Relaxed surfaces of MgLi2Cl4 (Fd-3m)

Miller indices refer to the conventional cell with roughly a = 10.5 Å. A slab's termination, or an adsorbate's site, needn't be the most stable one. Unless it was free, the lattice is the bulk crystal's, which may come from another functional.

A (100) slab (16 Cl, 8 Li and 4 Mg atoms), relaxed in r2SCAN:
28
Lattice="7.4018 0 0 0 7.4018 0 0 0 24.8928" pbc="T T F"
Cl 3.759 0.003 6.981
Cl 7.344 0.003 6.981
Li 1.85 0.837 7.662
Mg 5.551 0.09 8.392
Cl 1.85 1.986 9.746
Cl 5.551 2.063 9.794
Cl 1.85 5.504 9.763
Cl 5.551 5.559 9.864
Li 3.702 3.878 9.999
Li 7.401 3.878 9.999
Mg 1.85 0.021 11.093
Li 5.551 1.929 12.402
Cl 3.781 3.775 12.442
Cl 7.322 3.775 12.442
Cl 3.781 0.074 12.451
Cl 7.322 0.074 12.451
Li 5.551 5.63 12.491
Mg 1.85 3.722 13.8
Li 3.702 0.177 14.894
Li 7.401 0.177 14.894
Cl 5.551 1.858 15.029
Cl 1.85 1.803 15.13
Cl 1.85 5.687 15.146
Cl 5.551 5.764 15.099
Mg 5.551 3.791 16.501
Li 1.85 4.538 17.231
Cl 3.759 3.704 17.912
Cl 7.344 3.704 17.912

A (111) slab (32 Cl, 16 Li and 8 Mg atoms), relaxed in r2SCAN:
56
Lattice="7.4018 0 0 0 12.8202 0 0 0 26.407" pbc="T T F"
Li 5.607 5.296 8.037
Li 3.501 8.713 8.02
Li 3.739 2.025 8.15
Cl 3.632 6.397 8.285
Cl 7.294 0.044 8.508
Cl 1.803 3.142 8.475
Cl 7.386 6.514 8.587
Cl 5.517 9.506 8.617
Cl 3.521 12.676 8.622
Cl 5.633 3.158 8.654
Cl 1.64 9.623 8.726
Mg 1.816 5.28 9.375
Mg 5.533 11.735 9.409
Li 1.542 0.748 9.975
Li 5.906 7.737 10.228
Mg 5.608 3.188 11.03
Mg 1.896 9.644 10.998
Cl 3.647 2.078 11.623
Cl 5.613 5.471 11.624
Cl 0.136 2.076 11.72
Cl 1.897 5.362 11.721
Cl 3.84 8.493 11.714
Cl 5.583 11.718 11.786
Cl 1.856 11.851 11.795
Cl 0.014 8.517 11.9
Li 3.736 0.022 13.141
Li 1.903 3.154 13.124
Li 3.755 6.434 13.141
Li 0.054 6.387 13.266
Li 5.604 9.666 13.283
Li 0.035 12.798 13.266
Cl 3.715 4.303 14.507
Cl 5.556 0.97 14.612
Cl 1.882 1.103 14.621
Cl 0.139 4.327 14.693
Cl 5.598 7.458 14.686
Cl 3.837 10.744 14.687
Cl 1.912 7.349 14.783
Cl 7.348 10.742 14.784
Mg 5.596 3.176 15.409
Mg 1.907 9.633 15.377
Li 2.205 5.084 16.179
Li 5.243 12.072 16.432
Mg 1.832 1.085 16.998
Mg 5.517 7.54 17.032
Cl 5.341 3.197 17.681
Cl 7.222 0.144 17.785
Cl 1.816 3.315 17.79
Cl 3.686 6.306 17.82
Cl 1.932 9.663 17.753
Cl 5.504 9.678 17.932
Cl 3.594 12.776 17.899
Cl 7.333 6.423 18.122
Li 0.039 10.795 18.257
Li 7.201 4.108 18.387
Li 1.906 7.524 18.37

A (210) slab (40 Cl, 20 Li and 10 Mg atoms), relaxed in r2SCAN with the first 22 atoms held:
70
Lattice="10.4677 0 0 -5.2338 11.7032 0 0 0 26.1643" pbc="T T F"
Mg 3.925 6.437 11.327
Cl 0.053 10.509 11.841
Cl 2.564 4.611 11.935
Li 0 4.681 11.912
Cl 7.903 4.752 11.888
Li 2.617 10.533 11.912
Cl 5.181 10.556 11.982
Mg 6.542 2.926 12.497
Cl -0.053 6.998 13.012
Cl 7.903 1.1 13.106
Li 0 1.17 13.082
Cl 2.564 1.241 13.059
Li -2.617 7.022 13.082
Cl 5.286 7.045 13.153
Mg -1.308 11.118 13.667
Cl 0.053 3.487 14.182
Cl 2.669 9.433 14.229
Li 2.617 3.511 14.252
Cl 5.181 3.534 14.323
Cl -2.669 9.292 14.276
Li 5.234 9.363 14.252
Mg 1.308 7.607 14.838
Cl 2.344 6.569 6.77
Cl 0.015 2.963 6.962
Li 4.285 7.206 7.739
Mg 1.284 4.784 7.834
Cl 5.003 9.371 8.182
Cl 7.485 3.838 8.318
Cl 0.278 9.604 8.408
Cl 3.045 3.393 8.496
Li 2.567 9.777 8.612
Mg 9.174 2.26 8.809
Li 5.268 3.675 8.955
Cl 8.015 0.287 9.362
Cl 2.532 0.029 9.469
Cl -0.081 5.823 9.517
Cl 5.289 6.008 9.47
Li -2.564 5.791 9.691
Li -0.34 11.442 9.659
Mg -4.049 9.918 10.037
Li 0.016 8.255 10.327
Li 2.563 2.23 10.633
Cl -2.579 8.126 10.607
Cl 5.205 2.172 10.737
Cl 2.602 8.282 10.659
Cl 0.059 2.461 10.754
Li 7.856 0.087 15.334
Cl 5.163 11.64 15.44
Cl 5.34 0.041 15.457
Cl 2.698 5.845 15.496
Cl -2.637 5.923 15.515
Li 5.284 5.736 15.801
Mg -1.193 4.114 16.126
Li 5.125 2.594 16.529
Li -2.42 8.236 16.484
Cl 2.706 2.221 16.551
Cl 5.307 8.215 16.628
Cl 7.788 2.271 16.663
Cl 0.073 8.075 16.741
Mg 1.46 0.373 17.253
Li -0.029 10.31 17.318
Cl 4.991 4.521 17.771
Cl -2.319 10.291 17.814
Cl 0.15 4.428 17.938
Li 2.574 4.903 17.87
Cl 2.372 10.598 17.931
Mg 3.449 8.499 17.979
Li 8.667 1.027 18.414
Cl 0.224 0.597 19.192
Cl 2.641 6.9 19.304

A (110) slab (48 Cl, 24 Li and 12 Mg atoms), relaxed in r2SCAN with the first 40 atoms held:
84
Lattice="10.4677 0 0 0 14.8035 0 0 0 25.5713" pbc="T T F"
Li 2.617 1.85 10.935
Cl 5.181 1.85 10.861
Cl 5.286 5.551 10.861
Li 7.851 5.551 10.935
Li 2.617 9.252 10.935
Cl 5.181 9.252 10.861
Cl 5.286 12.953 10.861
Li 7.851 12.953 10.935
Cl 0.053 1.85 11.01
Cl 10.415 5.551 11.01
Cl 0.053 9.252 11.01
Cl 10.415 12.953 11.01
Li 0 0 12.786
Cl 2.564 0.074 12.786
Mg 6.542 1.85 12.786
Cl 2.564 3.627 12.786
Li 0 3.701 12.786
Cl 7.903 3.775 12.786
Mg 3.925 5.551 12.786
Cl 7.903 7.327 12.786
Li 0 7.402 12.786
Cl 2.564 7.476 12.786
Mg 6.542 9.252 12.786
Cl 2.564 11.028 12.786
Li 0 11.103 12.786
Cl 7.903 11.177 12.786
Mg 3.925 12.953 12.786
Cl 7.903 14.729 12.786
Cl 0.053 1.85 14.562
Li 2.617 1.85 14.636
Li 7.851 5.551 14.636
Cl 10.415 5.551 14.562
Cl 0.053 9.252 14.562
Li 2.617 9.252 14.636
Li 7.851 12.953 14.636
Cl 10.415 12.953 14.562
Cl 5.181 1.85 14.71
Cl 5.286 5.551 14.71
Cl 5.181 9.252 14.71
Cl 5.286 12.953 14.71
Cl 0.322 5.92 7.119
Cl 0.322 13.322 7.119
Li 1.298 0.542 7.249
Li 1.298 7.944 7.249
Cl 10.397 2.294 7.288
Cl 10.397 9.696 7.288
Cl 2.853 7.377 9.028
Cl 2.853 14.779 9.028
Cl 7.646 0.008 9.055
Mg 9.024 1.923 9.096
Cl 2.897 3.602 9.057
Cl 7.589 3.798 9.09
Mg 1.378 5.398 9.078
Cl 7.646 7.41 9.055
Mg 9.024 9.325 9.096
Cl 2.897 11.004 9.057
Cl 7.589 11.2 9.09
Mg 1.378 12.8 9.078
Li 5.319 0.008 9.416
Li 5.262 3.704 9.417
Li 5.319 7.41 9.416
Li 5.262 11.106 9.417
Li 5.319 3.693 16.155
Li 5.262 7.399 16.154
Li 5.319 11.094 16.155
Li 5.262 14.801 16.154
Cl 2.897 0.099 16.515
Mg 9.024 1.778 16.476
Cl 2.853 3.726 16.543
Cl 7.646 3.693 16.517
Mg 1.378 5.704 16.493
Cl 7.589 7.305 16.482
Cl 2.897 7.5 16.515
Mg 9.024 9.179 16.476
Cl 2.853 11.128 16.543
Cl 7.646 11.094 16.517
Mg 1.378 13.106 16.493
Cl 7.589 14.706 16.482
Cl 10.397 1.407 18.283
Li 1.298 3.159 18.322
Cl 10.397 8.808 18.283
Li 1.298 10.561 18.322
Cl 0.322 5.183 18.452
Cl 0.322 12.585 18.452
